Relaxed structures from a DFT study of the reaction O-H* + (O)2MoCl3* → (O)3MoCl2* + HCl (later ligand exchange; following O-H* + MoCl5 → O-MoCl4* + HCl and then O-H* + O-MoCl4* → (O)2MoCl3* + HCl; the grafted Mo is bonded to two O of the surface) on amorphous SiO2 with 4.1 OH per nm²

They can include metastable forms and reference structures, such as a clean host or a free molecule. Learned potentials proposed many of the starting structures, and made any amorphous part.

A slab (Cl2H9MoO60Si29, net moment 1 μB), relaxed in r2SCAN+rVV10 with the first 34 atoms held:
101
Lattice="12.0481 0 0 -0.1842 12.0409 0 0 0 25" pbc="T T F"
H 6.495 8.504 6
H 1.397 2.37 6.221
H 5.891 4.253 6.189
H 11.44 11.547 6.235
O 0.269 11.591 6.618
O 0.771 2.226 6.933
O 8.161 3.645 7.092
H 10.633 4.226 7.212
Si 6.606 3.958 7.436
Si 6.571 8.685 7.449
Si 0.771 0.764 7.654
O 7.192 10.182 7.744
H 2.94 4.14 7.884
Si 9.444 3.98 8.027
O 5.941 2.668 8.148
O 7.549 7.546 8.092
O 5.076 8.57 8.086
O 2.237 0.405 8.21
O 6.488 5.182 8.481
O 9.145 0.083 8.704
O 11.695 0.874 8.784
O 9.067 5.368 8.81
O 3.884 10.753 8.875
O 9.703 2.679 8.951
Si 7.654 6.183 8.968
Si 7.948 10.878 9.001
Si 3.326 0.06 9.347
Si 10.2 1.178 9.301
Si 4.285 9.267 9.312
O 8.806 9.659 9.647
O 2.968 8.441 9.835
O 6.863 11.426 10.101
O 5.329 9.28 10.562
O 2.308 11.819 10.685
Si 3.011 4.298 9.33
O 3.019 5.894 9.456
O 4.472 1.162 9.659
Si 5.359 2.516 9.662
O 4.379 3.745 9.989
O 1.8 3.598 10.151
O 7.308 6.452 10.521
Si 2.853 7.02 10.571
O 6.535 2.624 10.787
O 10.329 1.094 10.904
Si 9.188 9.478 11.22
O 1.41 6.786 11.272
O 10.661 10.027 11.506
O 11.73 3.266 11.55
O 4.138 7.029 11.575
Si 1.299 3.318 11.67
O 8.996 7.967 11.739
Si 7.086 11.489 11.706
O 9.038 3.176 11.783
Si 10.452 2.358 11.924
Si 4.963 8.399 11.918
Si 7.599 2.444 11.993
Si 7.653 7.081 11.959
Si 2.005 0.291 12.136
O 7.926 0.864 12.079
O 8.16 10.36 12.108
O 1.963 1.925 12.212
O 0.316 11.824 12.358
O 6.403 7.967 12.519
O 1.696 4.58 12.637
Si 1.172 6.126 12.742
O 5.834 11.295 12.704
Si 11.413 10.614 12.811
O 3.967 9.253 12.856
O 7.95 5.933 13.052
O 11.705 6.154 13.323
O 0.234 9.363 13.343
O 2.743 11.618 13.266
O 10.719 1.826 13.412
O 7.074 2.805 13.491
O 1.942 7.194 13.712
O 10.366 11.261 13.895
Si 3.357 10.275 13.959
H 7.899 10.194 14.265
Si 1.143 8.474 14.356
Si 5.939 11.27 14.359
Si 10.286 0.727 14.512
Si 8.506 5.853 14.562
Si 7.338 1.859 14.798
O 9.694 6.928 14.779
O 6.185 0.754 14.877
O 8.745 1.079 14.865
Si 11.269 6.527 14.878
O 2.263 9.508 14.884
O 7.166 10.362 14.865
O 4.553 10.699 14.937
O 8.94 4.403 15.129
O 0.092 7.809 15.393
O 7.284 6.079 15.682
O 11.103 0.916 15.887
H 10.916 4.594 15.876
O 11.568 5.306 15.879
H 11.902 0.418 16.054
O 7.113 2.778 16.147
Mo 7.525 4.484 16.628
Cl 5.791 4.866 18.051
Cl 9.122 4.631 18.19

A slab (Cl2H9MoO60Si29, net moment 1 μB), relaxed in r2SCAN+rVV10 with the first 34 atoms held:
101
Lattice="12.0481 0 0 -0.1842 12.0409 0 0 0 25" pbc="T T F"
H 6.495 8.504 6
H 1.397 2.37 6.221
H 5.891 4.253 6.189
H 11.44 11.547 6.236
O 0.269 11.59 6.618
O 0.771 2.226 6.933
O 8.161 3.645 7.092
H 10.634 4.226 7.212
Si 6.606 3.958 7.436
Si 6.571 8.685 7.449
Si 0.771 0.764 7.654
O 7.192 10.182 7.744
H 2.94 4.14 7.884
Si 9.444 3.98 8.027
O 5.941 2.668 8.148
O 7.549 7.546 8.092
O 5.076 8.57 8.086
O 2.237 0.405 8.21
O 6.488 5.182 8.481
O 9.145 0.083 8.704
O 11.695 0.874 8.784
O 9.067 5.368 8.81
O 3.884 10.753 8.875
O 9.703 2.679 8.951
Si 7.654 6.183 8.968
Si 7.948 10.878 9
Si 3.326 0.06 9.346
Si 10.2 1.178 9.301
Si 4.285 9.267 9.312
O 8.806 9.659 9.647
O 2.968 8.441 9.835
O 6.863 11.426 10.101
O 5.329 9.28 10.562
O 2.308 11.819 10.685
Si 3.012 4.299 9.33
O 3.022 5.894 9.456
O 4.473 1.162 9.658
Si 5.358 2.515 9.662
O 4.381 3.745 9.989
O 1.802 3.601 10.152
O 7.306 6.45 10.52
Si 2.853 7.02 10.572
O 6.532 2.618 10.791
O 10.33 1.096 10.905
Si 9.192 9.475 11.218
O 1.409 6.786 11.27
O 11.729 3.272 11.544
O 10.667 10.016 11.503
O 4.137 7.03 11.577
Si 1.299 3.318 11.67
O 8.996 7.963 11.737
Si 7.09 11.487 11.705
O 9.035 3.179 11.772
Si 10.451 2.365 11.917
Si 4.962 8.401 11.92
Si 7.602 2.441 11.992
Si 7.652 7.081 11.956
Si 2.003 0.289 12.138
O 7.931 0.862 12.085
O 8.162 10.355 12.105
O 1.958 1.924 12.21
O 0.314 11.82 12.357
O 6.403 7.965 12.519
O 1.691 4.581 12.639
Si 1.169 6.13 12.741
O 5.837 11.295 12.704
Si 11.409 10.613 12.812
O 3.972 9.255 12.86
O 7.947 5.93 13.05
O 11.701 6.158 13.321
O 2.746 11.616 13.262
O 10.709 1.843 13.41
O 0.223 9.364 13.359
O 7.09 2.805 13.495
O 1.937 7.196 13.711
O 10.33 11.264 13.862
Si 3.358 10.277 13.962
H 7.915 10.2 14.27
Si 1.143 8.478 14.364
Si 5.945 11.264 14.358
Si 10.301 0.72 14.496
Si 8.5 5.863 14.56
Si 7.352 1.857 14.8
O 9.686 6.94 14.773
O 6.206 0.748 14.877
O 8.771 1.098 14.902
Si 11.262 6.534 14.873
O 2.271 9.502 14.886
O 7.171 10.353 14.861
O 4.558 10.702 14.938
O 8.932 4.416 15.141
O 0.097 7.798 15.401
O 7.271 6.091 15.675
O 11.263 0.755 15.788
H 10.785 4.651 15.851
O 11.514 5.291 15.865
O 7.108 2.783 16.147
H 11.255 1.515 16.371
Mo 7.486 4.496 16.62
Cl 5.734 4.885 18.015
Cl 9.07 4.612 18.203

A slab (Cl2H9MoO60Si29, net moment 1 μB), relaxed in r2SCAN+rVV10 with the first 34 atoms held:
101
Lattice="12.0481 0 0 -0.1842 12.0409 0 0 0 25" pbc="T T F"
H 6.495 8.504 6
H 1.397 2.37 6.221
H 5.891 4.253 6.189
H 11.44 11.547 6.236
O 0.269 11.59 6.618
O 0.771 2.226 6.933
O 8.161 3.645 7.092
H 10.634 4.226 7.212
Si 6.606 3.958 7.436
Si 6.571 8.685 7.449
Si 0.771 0.764 7.654
O 7.192 10.182 7.744
H 2.94 4.14 7.884
Si 9.444 3.98 8.027
O 5.941 2.668 8.148
O 7.549 7.546 8.092
O 5.076 8.57 8.086
O 2.237 0.405 8.21
O 6.488 5.182 8.481
O 9.145 0.083 8.704
O 11.695 0.874 8.784
O 9.067 5.368 8.81
O 3.884 10.753 8.875
O 9.703 2.679 8.951
Si 7.654 6.183 8.968
Si 7.948 10.878 9
Si 3.326 0.06 9.346
Si 10.2 1.178 9.301
Si 4.285 9.267 9.312
O 8.806 9.659 9.647
O 2.968 8.441 9.835
O 6.863 11.426 10.101
O 5.329 9.28 10.562
O 2.308 11.819 10.685
Si 3.012 4.299 9.33
O 3.022 5.894 9.456
O 4.473 1.162 9.658
Si 5.358 2.515 9.662
O 4.38 3.745 9.989
O 1.801 3.601 10.152
O 7.306 6.45 10.52
Si 2.854 7.02 10.572
O 6.532 2.618 10.791
O 10.329 1.096 10.905
Si 9.192 9.474 11.218
O 1.409 6.786 11.27
O 11.728 3.271 11.545
O 10.667 10.016 11.503
O 4.137 7.029 11.577
Si 1.298 3.319 11.67
O 8.996 7.963 11.737
Si 7.09 11.487 11.705
O 9.035 3.179 11.772
Si 10.451 2.364 11.917
Si 4.962 8.401 11.92
Si 7.602 2.442 11.992
Si 7.652 7.08 11.957
Si 2.003 0.289 12.138
O 7.931 0.862 12.086
O 8.161 10.355 12.105
O 1.958 1.924 12.21
O 0.313 11.82 12.357
O 6.403 7.965 12.519
O 1.69 4.582 12.639
Si 1.168 6.13 12.741
O 5.837 11.295 12.703
Si 11.409 10.613 12.812
O 3.971 9.254 12.86
O 7.947 5.93 13.05
O 11.7 6.159 13.321
O 2.747 11.616 13.261
O 10.708 1.842 13.411
O 0.223 9.364 13.357
O 7.09 2.805 13.495
O 1.937 7.196 13.711
O 10.331 11.264 13.861
Si 3.358 10.277 13.962
H 7.908 10.192 14.261
Si 1.142 8.478 14.364
Si 5.945 11.263 14.357
Si 10.3 0.719 14.496
Si 8.499 5.862 14.56
Si 7.351 1.856 14.8
O 9.684 6.939 14.774
O 6.205 0.747 14.877
O 8.77 1.098 14.902
Si 11.261 6.535 14.872
O 2.27 9.502 14.885
O 7.172 10.355 14.859
O 4.558 10.701 14.937
O 8.935 4.416 15.143
O 0.096 7.8 15.4
O 7.27 6.087 15.675
O 11.261 0.754 15.788
H 10.79 4.652 15.853
O 11.517 5.293 15.864
O 7.104 2.784 16.146
H 11.252 1.514 16.372
Mo 7.494 4.493 16.623
Cl 5.751 4.891 18.027
Cl 9.082 4.602 18.203
